Relaxed structures from a DFT study of these cases:
- an O vacancy with added 2 F near the interface of amorphous SiO2 on amorphous InGaZnO4 (model 2)
- an O vacancy near the interface of amorphous SiO2 on amorphous InGaZnO4 (model 2)

They can include metastable forms and reference structures, such as a clean host or a free molecule. Learned potentials proposed many of the starting structures, and made any amorphous part.

A periodic cell (F2Ga20In20O149Si35Zn20), relaxed in r2SCAN:
246
Lattice="11 0 0 0 11 0 0 0 26.7144" pbc="T T T"
O 1.334 7.014 0.032
In 0.153 9.125 0.012
Zn 8.959 0.936 0.203
O 6.951 1.266 0.188
O 3.508 9.086 0.191
Zn 10.587 3.35 0.533
O 7.156 3.811 0.518
O 6.797 6.897 0.744
O 9.811 10.415 1.047
F 9.891 7.676 1.105
O 6.966 9.46 1.07
Ga 2.59 10.581 1.153
Zn 2.765 7.664 1.387
Zn 6.112 0.191 1.557
O 9.403 2.272 1.633
Zn 0.127 6.096 1.618
Zn 2.203 2.676 1.718
O 4.056 6.289 1.708
O 1.426 9.227 1.775
O 0.81 4.141 1.912
O 9.121 5.294 1.932
O 4.247 10.996 1.906
O 1.595 0.92 2.109
In 8.674 9.214 2.446
Zn 10.557 0.842 2.455
In 7.844 3.311 2.551
In 5.824 6.689 2.594
O 1.491 6.808 2.849
O 3.448 3.395 2.92
O 6.498 1.839 3.23
In 2.942 5.354 3.275
O 7.651 7.578 3.482
O 8.894 10.981 3.535
O 6.771 5.053 3.581
F 10.354 8.5 3.567
Ga 1.292 8.595 3.609
Ga 4.466 10.186 3.588
Ga 8.624 5.877 3.68
O 3.353 8.735 3.689
O 6.322 10.157 3.75
Zn 4.74 2.397 3.921
In 0.04 3.923 3.905
Zn 1.911 0.948 4.23
O 0.202 1.871 4.2
O 8.972 3.833 4.283
O 10.303 5.994 4.427
O 4.505 6.344 4.432
O 3.834 0.668 4.503
Ga 7.309 0.653 4.497
O 0.988 10.202 4.648
Zn 10.155 0.283 5.091
O 1.698 4.713 5.107
Zn 6.853 8.644 5.123
Ga 5.78 5.162 5.282
Ga 3.595 7.793 5.4
O 4.608 3.66 5.51
O 1.64 7.848 5.499
O 8.604 1.347 5.697
O 4.942 9.083 5.878
Ga 2.84 3.651 6.143
O 8.235 9.564 6.103
O 6.148 0.985 6.231
In 0.269 6.357 6.209
O 6.602 6.775 6.154
O 2.41 1.841 6.35
In 9.001 3.283 6.383
O 7.028 4.27 6.419
In 4.223 0.167 6.53
Ga 1.044 9.569 6.452
O 10.942 0.055 6.939
O 3.834 6.798 7.001
O 9.503 5.342 7.174
Zn 7.851 0.418 7.311
Zn 6.147 2.716 7.266
O 2.65 9.911 7.277
Ga 0.878 1.551 7.417
O 10.889 3.096 7.355
Ga 7.691 5.842 7.355
Zn 5.46 7.815 7.432
O 10.835 8.368 7.456
Ga 9.008 8.87 7.578
O 2.873 4.169 7.895
O 8.03 2.318 8.133
O 1.036 6.107 8.226
Ga 2.948 6 8.371
O 8.171 7.445 8.395
O 4.387 0.653 8.601
Zn 10.915 4.533 8.672
O 8.347 10.164 8.788
Zn 3.318 2.542 8.876
O 5.397 3.085 9.003
O 5.388 8.775 9.02
O 1.631 1.5 9.099
O 7.166 5.269 9.092
Ga 0.628 7.858 9.239
In 3.509 9.738 9.174
O 2.538 7.774 9.564
Ga 8.565 2.73 9.819
O 4.166 5.808 9.799
Ga 8.692 6.2 9.831
Ga 5.624 4.667 9.927
O 0.477 9.613 10.038
Zn 9.807 10.605 10.02
O 9.928 1.539 10.179
O 9.467 4.407 10.171
O 10.307 7.096 10.255
In 7.011 8.957 10.27
In 5.261 1.365 10.424
Ga 0.657 2.023 10.539
O 3.686 2.677 10.85
O 1.018 3.833 10.867
O 7.327 2.174 11.107
Ga 3.675 7.105 11.132
O 3.467 10.616 11.062
O 7.858 7.146 11.193
O 6.075 10.636 11.296
O 8.709 9.755 11.515
Ga 2.717 3.927 11.674
In 1.546 10.136 11.745
O 5.879 4.758 11.762
Zn 10.559 4.698 11.931
O 5.282 7.886 11.857
O 0.89 1.121 12.111
O 2.969 5.701 12.237
In 9.637 7.972 12.256
O 2.687 8.285 12.285
In 7.615 0.407 12.431
Zn 6.903 3.407 12.677
In 4.384 9.665 12.745
In 6.667 6.435 12.773
O 10.752 6.323 12.871
Zn 1.447 7.057 13.163
O 0.288 9.084 13.301
O 2.591 3.428 13.446
O 6.179 1.844 13.485
O 8.065 4.748 13.54
O 10.329 3.474 13.617
O 8.143 7.596 13.841
O 2.433 10.508 13.804
O 8.967 0.714 13.855
In 0.944 2.116 13.905
O 5.597 10.481 14.183
In 3.466 5.095 14.261
O 5.272 6.241 14.418
Si 1.13 9.868 14.486
Si 9.161 4.107 14.581
Si 5.609 0.995 14.753
O 0.163 0.084 15.003
O 2.158 6.513 15.067
Si 9.521 10.983 15.148
O 4.156 1.548 15.228
O 8.289 3.034 15.436
Si 8.154 8.115 15.372
O 8.982 9.489 15.358
O 4.012 8.251 15.623
Si 5.29 7.258 15.717
O 1.638 2.474 15.752
O 9.845 5.021 15.759
O 6.588 8.176 15.814
O 1.423 8.924 15.758
O 6.596 1.144 16.046
Si 2.506 7.771 16.045
Si 3.168 2.422 16.14
O 3.872 4 16.157
O 9.189 0.79 16.498
Si 7.981 1.855 16.491
O 8.831 7.226 16.521
O 5.087 6.239 16.964
Si 9.395 5.836 17.089
Si 4.66 4.753 17.422
O 2.531 7.486 17.621
O 3.197 1.951 17.675
O 5.938 3.897 17.815
O 8.262 5.055 17.942
O 7.973 2.408 18.006
O 10.566 6.189 18.151
O 0.778 0.777 18.41
Si 7.401 3.818 18.512
O 3.67 4.815 18.671
Si 2.051 1.762 18.793
Si 2.584 7.904 19.182
O 1.429 3.177 19.265
O 9.89 9.769 19.259
O 2.989 9.448 19.414
Si 10.879 0.048 19.561
Si 10.866 6.544 19.712
O 1.15 7.515 19.792
O 2.921 1.065 19.976
O 3.674 7.045 19.993
O 7.327 3.821 20.117
Si 3.814 5.455 20.161
O 9.943 1.135 20.342
O 9.708 7.424 20.447
O 0.124 5.134 20.489
Si 2.581 10.58 20.513
Si 9.315 8.989 20.61
O 0.983 10.504 20.631
Si 1.27 3.993 20.653
O 5.259 5.241 20.78
O 2.653 4.759 21.034
O 7.727 9.04 20.986
Si 6.509 4.433 21.374
Si 9.404 0.597 21.783
O 0.997 2.877 21.789
O 9.847 9.989 21.834
O 7.782 0.534 21.89
O 3.233 10.389 21.948
O 7.439 5.462 22.169
Si 7.28 10.004 22.248
O 5.909 3.255 22.299
O 5.696 9.827 22.367
O 10.035 1.535 22.931
Si 4.414 10.55 23.018
Si 0.467 2.262 23.175
O 4.839 1.074 23.32
O 9.7 5.043 23.398
O 8.821 7.421 23.369
Si 8.304 5.883 23.464
Si 5.311 2.577 23.618
O 7.915 9.761 23.733
O 1.39 1.192 23.991
O 3.968 3.324 24.201
O 0.481 3.463 24.246
O 1.031 5.979 24.378
Si 8.915 8.666 24.404
O 3.896 9.854 24.37
Si 10.829 4.899 24.519
O 6.455 2.67 24.774
O 7.517 5.581 24.814
O 10.381 9.135 24.831
O 3.285 7.32 24.962
Si 2.142 6.312 25.515
Si 4.056 8.676 25.457
Si 1.194 1.23 25.617
O 5.649 8.426 25.587
Si 3.471 3.437 25.735
O 8.223 8.195 25.814
O 2.84 4.899 25.997
O 10.725 1.694 26.117
O 10.227 4.893 26.052
O 2.303 2.359 26.231
O 1.597 10.798 26.243
Si 6.327 2.696 26.393
Si 6.845 8.309 26.643
O 4.728 2.982 26.684
In 8.251 5.571 26.706

A periodic cell (F2Ga20In20O149Si35Zn20, charge +1, net moment 1 μB), relaxed in r2SCAN:
246
Lattice="11 0 0 0 11 0 0 0 26.7144" pbc="T T T"
O 1.319 7.014 0.039
In 0.118 9.129 0.028
O 6.939 1.256 0.14
Zn 8.958 0.955 0.2
O 3.539 9.1 0.205
Zn 10.601 3.349 0.535
O 7.168 3.786 0.521
O 6.792 6.834 0.732
O 6.945 9.389 1.036
F 9.882 7.692 1.14
O 9.775 10.43 1.09
Zn 5.937 0.021 1.153
Ga 2.566 10.582 1.16
Zn 2.757 7.669 1.375
O 9.405 2.275 1.636
Zn 0.13 6.099 1.609
Zn 2.225 2.69 1.706
O 4.052 6.303 1.712
O 1.41 9.233 1.779
O 4.236 0.026 1.894
O 0.821 4.146 1.915
O 9.127 5.287 1.935
O 1.614 0.933 2.135
Zn 10.59 0.88 2.445
In 8.641 9.242 2.474
In 7.86 3.326 2.567
In 5.829 6.693 2.59
O 1.491 6.825 2.85
O 3.427 3.401 2.962
In 2.943 5.373 3.28
O 6.531 1.942 3.361
O 7.653 7.598 3.477
O 8.932 0.026 3.593
O 6.796 5.081 3.594
F 10.34 8.538 3.584
Ga 1.278 8.602 3.609
Ga 4.52 10.215 3.573
Ga 8.635 5.904 3.672
O 3.353 8.796 3.702
O 6.37 10.141 3.773
Zn 4.757 2.438 3.937
In 0.053 3.939 3.905
O 0.204 1.876 4.213
Zn 1.944 0.99 4.263
O 9.001 3.819 4.305
O 10.308 6.013 4.422
O 4.514 6.368 4.427
O 3.877 0.678 4.512
Ga 7.288 0.671 4.505
O 0.946 10.237 4.66
Zn 10.186 0.268 5.095
O 1.698 4.742 5.116
Zn 6.868 8.645 5.153
Ga 5.795 5.184 5.285
Ga 3.604 7.82 5.392
O 4.623 3.688 5.545
O 1.637 7.878 5.487
O 8.666 1.298 5.736
O 4.958 9.096 5.895
Ga 2.846 3.681 6.147
O 8.264 9.562 6.121
O 6.216 0.988 6.235
In 0.271 6.362 6.215
O 6.605 6.784 6.163
O 2.405 1.866 6.306
In 9.03 3.317 6.393
O 7.055 4.279 6.409
In 4.268 0.152 6.531
Ga 1.054 9.563 6.466
O 10.95 0.085 6.91
O 3.825 6.812 6.986
O 9.518 5.359 7.172
Zn 6.149 2.745 7.253
O 2.654 9.938 7.272
Zn 7.877 0.399 7.351
Ga 0.902 1.579 7.407
O 10.898 3.111 7.377
Ga 7.707 5.851 7.358
Zn 5.455 7.805 7.448
O 10.847 8.387 7.466
Ga 9.014 8.859 7.608
O 2.868 4.178 7.904
O 8.024 2.315 8.112
O 1.046 6.119 8.222
Ga 2.956 6.019 8.373
O 8.17 7.439 8.407
O 4.412 0.662 8.582
Zn 10.976 4.529 8.726
O 8.354 10.158 8.808
Zn 3.344 2.553 8.872
O 5.406 3.092 8.991
O 5.393 8.793 9.014
O 1.663 1.498 9.078
O 7.188 5.248 9.084
In 3.512 9.749 9.176
Ga 0.639 7.864 9.253
O 2.549 7.78 9.556
Ga 8.578 2.72 9.817
O 4.196 5.829 9.78
Ga 8.705 6.185 9.838
Ga 5.64 4.673 9.928
O 0.483 9.621 10.037
O 9.952 1.531 10.121
Zn 9.796 10.594 10.072
O 9.477 4.394 10.172
O 10.313 7.094 10.249
In 6.991 8.927 10.308
In 5.273 1.361 10.432
Ga 0.674 2.015 10.518
O 3.703 2.69 10.834
O 1.028 3.838 10.817
O 7.336 2.154 11.092
Ga 3.698 7.107 11.132
O 3.473 10.633 11.055
O 7.869 7.122 11.199
O 6.071 10.631 11.295
O 8.696 9.737 11.535
Ga 2.719 3.935 11.659
In 1.555 10.138 11.746
O 5.891 4.751 11.755
O 5.31 7.894 11.845
Zn 10.569 4.681 11.939
O 0.894 1.126 12.093
O 2.988 5.701 12.224
In 9.644 7.956 12.27
O 2.711 8.289 12.276
In 7.585 0.38 12.472
Zn 6.926 3.4 12.666
In 6.68 6.419 12.786
In 4.387 9.667 12.751
O 10.78 6.315 12.854
Zn 1.466 7.062 13.168
O 0.305 9.076 13.293
O 2.581 3.428 13.421
O 6.17 1.857 13.478
O 8.083 4.743 13.522
O 10.341 3.473 13.61
O 8.985 0.724 13.837
O 8.159 7.578 13.845
O 2.441 10.509 13.794
In 0.946 2.107 13.9
O 5.631 10.492 14.161
In 3.464 5.082 14.263
O 5.271 6.236 14.407
Si 1.139 9.866 14.482
Si 9.172 4.108 14.577
Si 5.613 1.004 14.753
O 0.17 0.083 14.988
O 2.169 6.515 15.06
Si 9.527 10.987 15.136
O 4.154 1.533 15.227
O 8.979 9.495 15.33
O 8.297 3.032 15.421
Si 8.165 8.113 15.372
O 4.022 8.251 15.613
O 1.644 2.475 15.74
O 9.846 5.029 15.75
Si 5.295 7.25 15.711
O 6.596 8.164 15.805
O 1.434 8.924 15.752
O 6.603 1.152 16.039
Si 2.518 7.771 16.045
Si 3.169 2.411 16.144
O 3.876 3.987 16.151
O 9.196 0.791 16.486
Si 7.991 1.86 16.485
O 8.856 7.242 16.524
O 5.087 6.229 16.952
Si 9.399 5.839 17.087
Si 4.66 4.745 17.419
O 2.54 7.491 17.619
O 3.189 1.939 17.675
O 5.936 3.886 17.816
O 8.248 5.064 17.921
O 7.987 2.415 17.997
O 10.567 6.171 18.157
O 0.772 0.77 18.417
Si 7.404 3.822 18.503
O 3.664 4.814 18.662
Si 2.046 1.754 18.798
Si 2.583 7.904 19.184
O 1.427 3.172 19.266
O 9.886 9.762 19.267
O 2.987 9.446 19.426
Si 10.873 0.042 19.57
Si 10.867 6.537 19.714
O 1.145 7.515 19.785
O 2.916 1.061 19.984
O 3.668 7.041 19.994
O 7.339 3.822 20.109
Si 3.814 5.451 20.153
O 9.935 1.124 20.355
O 9.705 7.413 20.45
O 0.132 5.132 20.5
Si 2.574 10.577 20.522
Si 9.311 8.977 20.614
O 0.976 10.501 20.642
Si 1.276 3.988 20.654
O 5.266 5.244 20.759
O 2.663 4.746 21.034
O 7.722 9.029 20.991
Si 6.51 4.435 21.358
Si 9.404 0.582 21.797
O 1.002 2.871 21.793
O 9.84 9.972 21.848
O 7.782 0.521 21.919
O 3.219 10.392 21.965
O 7.439 5.46 22.163
O 5.899 3.259 22.281
Si 7.272 9.989 22.25
O 5.686 9.827 22.366
O 10.044 1.519 22.943
Si 4.41 10.555 23.019
Si 0.475 2.25 23.173
O 4.838 1.077 23.329
O 9.693 4.996 23.399
O 8.864 7.391 23.37
Si 8.311 5.862 23.454
Si 5.302 2.587 23.601
O 7.891 9.716 23.741
O 1.397 1.18 23.998
O 3.957 3.328 24.194
O 0.498 3.446 24.256
O 1.014 5.977 24.379
Si 8.917 8.642 24.396
O 3.91 9.868 24.389
Si 10.829 4.877 24.512
O 6.446 2.698 24.76
O 7.518 5.569 24.806
O 10.361 9.157 24.851
O 3.254 7.332 24.97
Si 2.121 6.311 25.514
Si 4.05 8.672 25.454
Si 1.193 1.225 25.617
O 5.64 8.378 25.572
Si 3.462 3.441 25.725
O 8.234 8.137 25.806
O 2.827 4.9 25.999
O 10.726 1.685 26.131
O 10.237 4.879 26.053
O 2.304 2.354 26.241
O 1.582 10.793 26.259
Si 6.319 2.708 26.373
Si 6.844 8.226 26.61
O 4.722 2.987 26.68
In 8.265 5.534 26.69

A periodic cell (F2Ga20In20O149Si35Zn20, charge +2), relaxed in r2SCAN:
246
Lattice="11 0 0 0 11 0 0 0 26.7144" pbc="T T T"
O 1.327 7.012 0.047
In 0.115 9.138 0.014
O 6.956 1.258 0.146
Zn 8.968 0.959 0.201
O 3.537 9.068 0.23
Zn 10.604 3.349 0.527
O 7.172 3.786 0.518
O 6.775 6.829 0.734
O 6.962 9.386 1.044
O 9.797 10.437 1.093
Zn 5.96 0.023 1.159
F 9.904 7.714 1.165
Ga 2.58 10.593 1.159
Zn 2.727 7.697 1.413
O 9.416 2.287 1.646
Zn 0.126 6.085 1.552
Zn 2.235 2.679 1.685
O 4.019 6.337 1.71
O 1.426 9.226 1.785
O 4.25 0.022 1.887
O 0.842 4.153 1.91
O 9.133 5.296 1.915
O 1.62 0.924 2.153
Zn 10.58 0.875 2.453
In 8.654 9.247 2.474
In 7.857 3.334 2.557
In 5.825 6.703 2.588
O 1.493 6.842 2.834
O 3.442 3.394 2.938
In 2.939 5.353 3.279
O 6.538 1.947 3.362
O 7.665 7.598 3.479
O 8.926 0.021 3.59
O 6.79 5.086 3.577
Ga 8.648 5.911 3.648
Ga 1.276 8.63 3.641
F 10.35 8.554 3.615
Ga 4.522 10.216 3.573
O 3.355 8.791 3.689
O 6.369 10.143 3.782
Zn 4.763 2.432 3.932
In 0.058 3.933 3.885
O 0.203 1.88 4.211
Zn 1.947 1.002 4.276
O 9.006 3.868 4.3
O 10.354 6.025 4.372
O 4.511 6.363 4.411
O 3.877 0.678 4.51
Ga 7.302 0.679 4.505
O 0.97 10.251 4.676
Zn 10.181 0.281 5.101
O 1.707 4.742 5.097
Zn 6.871 8.655 5.151
Ga 5.8 5.186 5.272
Ga 3.603 7.814 5.385
O 4.623 3.69 5.536
O 1.639 7.876 5.485
O 8.663 1.334 5.738
O 4.953 9.092 5.884
Ga 2.849 3.686 6.141
O 8.262 9.578 6.129
O 6.209 0.988 6.234
In 0.265 6.365 6.215
O 6.603 6.797 6.151
O 2.395 1.875 6.294
In 9.027 3.333 6.396
O 7.05 4.287 6.405
In 4.276 0.146 6.531
Ga 1.056 9.579 6.481
O 10.953 0.092 6.928
O 3.829 6.801 6.975
O 9.511 5.381 7.119
Zn 6.147 2.742 7.231
Zn 7.903 0.413 7.338
Ga 7.707 5.867 7.345
O 2.665 9.937 7.276
Ga 0.894 1.593 7.402
O 10.888 3.125 7.395
Zn 5.45 7.808 7.443
O 10.851 8.389 7.463
Ga 9.02 8.869 7.614
O 2.857 4.177 7.902
O 7.992 2.324 8.124
O 1.044 6.118 8.221
Ga 2.955 6.028 8.37
O 8.177 7.444 8.407
O 4.409 0.678 8.589
Zn 0.033 4.51 8.773
O 8.355 10.172 8.804
Zn 3.365 2.552 8.859
O 5.387 3.109 8.968
O 5.395 8.807 9.002
O 1.681 1.522 9.066
O 7.19 5.251 9.069
In 3.513 9.753 9.183
Ga 0.641 7.87 9.255
O 2.55 7.782 9.549
Ga 8.573 2.72 9.825
O 4.192 5.832 9.776
Ga 8.704 6.183 9.838
Ga 5.645 4.689 9.922
O 0.479 9.627 10.036
O 9.959 1.538 10.096
Zn 9.788 10.601 10.079
O 9.473 4.394 10.173
O 10.313 7.097 10.249
In 6.983 8.923 10.311
In 5.279 1.355 10.444
Ga 0.678 2.013 10.509
O 3.717 2.708 10.817
O 1.026 3.846 10.787
O 7.325 2.147 11.089
Ga 3.7 7.105 11.134
O 3.471 10.639 11.059
O 7.867 7.121 11.196
O 6.064 10.621 11.296
O 8.688 9.74 11.532
Ga 2.715 3.948 11.645
O 5.899 4.751 11.743
In 1.552 10.137 11.747
O 5.311 7.895 11.84
Zn 10.55 4.653 11.943
O 0.893 1.128 12.083
O 2.987 5.704 12.225
In 9.635 7.968 12.271
O 2.71 8.29 12.267
In 7.556 0.364 12.501
Zn 6.927 3.399 12.667
O 10.8 6.318 12.8
In 6.681 6.414 12.789
In 4.381 9.662 12.762
Zn 1.476 7.069 13.183
O 0.309 9.06 13.293
O 2.577 3.418 13.398
O 6.149 1.867 13.474
O 8.094 4.74 13.505
O 10.348 3.479 13.608
O 8.992 0.729 13.821
O 8.172 7.563 13.841
O 2.436 10.505 13.788
In 0.944 2.097 13.899
O 5.646 10.502 14.146
In 3.456 5.064 14.272
O 5.264 6.223 14.397
Si 1.137 9.86 14.484
Si 9.171 4.108 14.577
Si 5.605 1.012 14.756
O 0.167 0.082 14.975
O 2.162 6.513 15.054
Si 9.523 10.989 15.126
O 4.141 1.521 15.231
O 8.969 9.498 15.304
O 8.298 3.029 15.411
Si 8.165 8.11 15.368
O 4.019 8.243 15.596
O 1.642 2.489 15.729
O 9.84 5.04 15.74
Si 5.29 7.24 15.702
O 6.592 8.155 15.782
O 1.432 8.92 15.751
O 6.601 1.159 16.033
Si 2.517 7.767 16.047
Si 3.162 2.404 16.154
O 3.871 3.978 16.153
O 9.192 0.789 16.476
Si 7.991 1.862 16.483
O 8.858 7.25 16.524
O 5.079 6.222 16.943
Si 9.395 5.844 17.088
Si 4.658 4.739 17.422
O 2.545 7.491 17.619
O 3.169 1.925 17.68
O 5.936 3.879 17.804
O 8.24 5.066 17.91
O 7.994 2.418 17.991
O 10.561 6.169 18.158
O 0.756 0.765 18.431
Si 7.402 3.821 18.499
O 3.666 4.807 18.665
Si 2.033 1.746 18.813
Si 2.579 7.901 19.189
O 1.42 3.167 19.274
O 9.87 9.76 19.283
O 2.982 9.442 19.435
Si 10.861 0.035 19.587
Si 10.86 6.535 19.718
O 1.139 7.512 19.782
O 2.905 1.054 19.997
O 3.665 7.034 19.995
O 7.333 3.818 20.103
Si 3.81 5.445 20.158
O 9.926 1.118 20.377
O 0.125 5.131 20.503
O 9.698 7.408 20.456
Si 2.566 10.569 20.535
Si 9.3 8.97 20.628
Si 1.269 3.987 20.66
O 0.967 10.492 20.655
O 5.262 5.239 20.767
O 2.658 4.742 21.037
O 7.711 9.021 21.011
Si 6.508 4.425 21.354
Si 9.396 0.572 21.817
O 0.992 2.876 21.805
O 7.775 0.512 21.948
O 9.83 9.961 21.866
O 3.209 10.384 21.98
O 7.446 5.445 22.157
O 5.9 3.247 22.279
Si 7.262 9.98 22.27
O 5.676 9.817 22.394
O 10.043 1.507 22.964
Si 4.398 10.55 23.035
Si 0.471 2.245 23.18
O 4.825 1.072 23.347
O 9.697 4.987 23.408
Si 8.312 5.849 23.447
O 8.867 7.378 23.374
Si 5.303 2.58 23.599
O 7.878 9.698 23.763
O 1.402 1.177 24.004
O 3.963 3.332 24.2
O 0.497 3.436 24.276
O 1.025 5.97 24.387
Si 8.914 8.627 24.397
O 3.894 9.868 24.413
Si 10.836 4.873 24.515
O 6.45 2.688 24.759
O 7.509 5.557 24.795
O 10.359 9.151 24.847
O 3.269 7.318 24.986
Si 2.131 6.3 25.522
Si 4.054 8.663 25.462
Si 1.203 1.223 25.619
O 5.646 8.396 25.584
Si 3.473 3.436 25.728
O 8.245 8.109 25.818
O 2.831 4.891 26.018
O 10.74 1.677 26.149
O 10.247 4.89 26.063
O 2.316 2.345 26.252
O 1.594 10.789 26.268
Si 6.327 2.703 26.369
Si 6.852 8.225 26.616
O 4.731 2.979 26.686
In 8.256 5.535 26.671

A periodic cell (F2Ga20In20O149Si35Zn20), relaxed in HSE06:
246
Lattice="11 0 0 0 11 0 0 0 26.7144" pbc="T T T"
O 1.369 6.976 0.019
In 0.124 9.113 0.001
O 6.925 1.221 0.123
Zn 8.956 0.919 0.187
O 3.528 9.088 0.15
Zn 10.579 3.328 0.531
O 7.156 3.755 0.503
O 6.805 6.824 0.71
O 6.934 9.364 1.034
O 9.771 10.377 1.028
F 9.921 7.62 1.056
Ga 2.553 10.575 1.133
Zn 5.943 0.005 1.194
Zn 2.785 7.662 1.36
O 9.376 2.25 1.61
Zn 0.175 6.09 1.597
Zn 2.193 2.686 1.74
O 4.089 6.314 1.729
O 1.427 9.208 1.741
O 0.781 4.131 1.91
O 9.089 5.255 1.925
O 4.216 10.988 1.882
O 1.582 0.92 2.088
Zn 10.54 0.855 2.462
In 8.648 9.238 2.455
In 7.863 3.319 2.564
In 5.861 6.689 2.587
O 1.527 6.811 2.846
O 3.437 3.428 2.923
O 6.517 1.953 3.336
In 2.982 5.385 3.297
O 7.662 7.594 3.455
F 10.369 8.512 3.503
O 8.904 10.993 3.528
O 6.795 5.087 3.603
Ga 1.31 8.603 3.597
Ga 4.491 10.225 3.586
Ga 8.64 5.887 3.663
O 3.362 8.783 3.695
O 6.333 10.166 3.772
Zn 4.741 2.443 3.94
In 0.058 3.94 3.917
Zn 1.907 0.941 4.231
O 0.212 1.887 4.186
O 9.004 3.842 4.283
O 10.312 6.013 4.413
O 4.523 6.382 4.434
O 3.837 0.691 4.501
Ga 7.306 0.683 4.469
O 0.985 10.202 4.638
Zn 10.151 0.304 5.101
O 1.698 4.732 5.108
Zn 6.85 8.671 5.138
Ga 5.792 5.193 5.29
Ga 3.604 7.824 5.398
O 4.594 3.724 5.508
O 1.647 7.866 5.489
O 8.587 1.349 5.693
O 4.941 9.103 5.897
O 8.251 9.565 6.112
Ga 2.842 3.684 6.157
In 0.278 6.382 6.189
O 6.605 6.787 6.167
O 6.133 0.999 6.265
O 2.42 1.874 6.358
In 8.987 3.283 6.366
O 7.034 4.282 6.424
Ga 1.058 9.588 6.448
In 4.221 0.19 6.539
O 10.97 0.079 6.925
O 3.818 6.824 7.002
O 9.506 5.355 7.137
Zn 7.837 0.413 7.301
Zn 6.166 2.73 7.287
O 10.871 3.105 7.324
O 2.658 9.933 7.283
Ga 0.884 1.58 7.415
Ga 7.702 5.849 7.354
Zn 5.448 7.824 7.439
O 10.847 8.394 7.455
Ga 9.019 8.873 7.583
O 2.873 4.197 7.906
O 8.044 2.327 8.137
O 1.024 6.126 8.205
Ga 2.938 6.028 8.376
O 8.192 7.444 8.385
O 4.375 0.664 8.618
Zn 10.864 4.567 8.61
O 8.35 10.161 8.789
Zn 3.308 2.571 8.898
O 5.401 3.106 9.018
O 5.394 8.785 9.033
O 1.612 1.55 9.102
O 7.162 5.295 9.091
Ga 0.62 7.874 9.241
In 3.52 9.742 9.176
O 2.526 7.78 9.562
Ga 8.573 2.737 9.822
O 4.162 5.83 9.803
Ga 8.679 6.223 9.839
Ga 5.623 4.693 9.929
Zn 9.799 10.613 10.032
O 0.468 9.62 10.056
O 9.927 1.548 10.202
O 9.467 4.423 10.152
O 10.292 7.12 10.253
In 7.011 8.989 10.27
In 5.272 1.387 10.411
Ga 0.653 2.026 10.563
O 3.705 2.685 10.87
O 1.023 3.814 10.938
O 7.333 2.183 11.11
Ga 3.659 7.101 11.148
O 3.447 10.584 11.065
O 7.838 7.173 11.193
O 6.073 10.663 11.28
O 8.691 9.763 11.521
Ga 2.723 3.912 11.711
O 5.902 4.78 11.759
In 1.536 10.127 11.756
Zn 10.554 4.699 11.939
O 5.255 7.889 11.882
O 0.897 1.115 12.129
O 2.979 5.688 12.255
In 9.616 7.981 12.258
O 2.664 8.274 12.287
In 7.601 0.418 12.428
Zn 6.895 3.414 12.684
In 4.36 9.66 12.742
In 6.649 6.454 12.774
O 10.73 6.338 12.853
Zn 1.424 7.061 13.181
O 0.276 9.078 13.308
O 6.186 1.838 13.49
O 2.604 3.432 13.483
O 10.322 3.454 13.625
O 8.059 4.729 13.574
O 8.125 7.593 13.845
O 2.417 10.491 13.806
O 8.92 0.648 13.884
In 0.948 2.124 13.909
O 5.562 10.483 14.167
In 3.46 5.109 14.278
O 5.266 6.241 14.431
Si 1.115 9.862 14.49
Si 9.158 4.078 14.595
Si 5.602 0.988 14.747
O 0.143 0.069 15.008
O 2.155 6.519 15.071
O 4.16 1.559 15.224
Si 9.508 10.939 15.168
Si 8.146 8.085 15.382
O 9.007 9.435 15.394
O 8.307 2.996 15.455
O 4.009 8.245 15.637
Si 5.285 7.254 15.728
O 1.639 2.45 15.755
O 9.856 4.985 15.767
O 6.581 8.171 15.824
O 1.42 8.921 15.761
O 6.585 1.118 16.041
Si 3.169 2.42 16.137
Si 2.502 7.772 16.05
O 3.86 4.002 16.166
O 9.166 0.741 16.518
Si 7.971 1.816 16.496
O 8.791 7.164 16.519
O 5.077 6.235 16.97
Si 9.402 5.799 17.091
Si 4.666 4.745 17.421
O 2.524 7.476 17.621
O 3.206 1.943 17.668
O 5.958 3.899 17.775
O 7.947 2.364 18.012
O 8.302 5.001 17.964
O 10.575 6.184 18.136
O 0.794 0.766 18.401
Si 7.4 3.786 18.504
O 3.704 4.793 18.688
Si 2.065 1.749 18.784
Si 2.587 7.889 19.179
O 9.912 9.755 19.232
O 1.446 3.161 19.262
O 2.993 9.43 19.407
Si 10.892 0.034 19.544
Si 10.873 6.53 19.695
O 1.157 7.495 19.79
O 2.936 1.046 19.96
O 3.678 7.033 19.987
O 7.293 3.798 20.104
Si 3.82 5.447 20.17
O 9.947 1.117 20.314
O 9.717 7.413 20.421
O 0.128 5.118 20.466
Si 2.59 10.566 20.497
Si 1.274 3.982 20.643
Si 9.326 8.977 20.573
O 0.993 10.498 20.619
O 5.252 5.247 20.816
O 7.738 9.029 20.939
O 2.649 4.754 21.03
Si 6.499 4.41 21.37
Si 9.407 0.579 21.751
O 0.996 2.871 21.78
O 9.849 9.974 21.799
O 7.788 0.512 21.858
O 3.245 10.377 21.93
O 7.447 5.417 22.165
Si 7.295 9.981 22.206
O 5.897 3.222 22.274
O 5.711 9.805 22.321
O 10.034 1.517 22.897
Si 4.436 10.521 22.986
Si 0.46 2.244 23.154
O 4.864 1.035 23.314
O 8.818 7.392 23.34
O 9.707 5.024 23.387
Si 8.31 5.855 23.451
Si 5.311 2.547 23.595
O 7.925 9.731 23.691
O 1.373 1.172 23.973
O 3.961 3.278 24.173
O 0.467 3.432 24.234
O 3.927 9.816 24.334
O 1.034 5.941 24.372
Si 8.915 8.635 24.371
Si 10.827 4.87 24.51
O 6.452 2.667 24.748
O 7.534 5.56 24.804
O 10.375 9.097 24.818
O 3.277 7.296 24.927
Si 4.056 8.641 25.422
Si 2.153 6.279 25.493
Si 1.183 1.218 25.597
O 5.641 8.355 25.558
Si 3.469 3.403 25.704
O 8.218 8.17 25.776
O 2.869 4.874 25.964
O 10.224 4.862 26.037
O 10.72 1.676 26.105
O 2.296 2.342 26.205
O 1.578 10.784 26.223
Si 6.319 2.67 26.363
Si 6.844 8.217 26.598
O 4.722 2.941 26.652
In 8.253 5.5 26.692
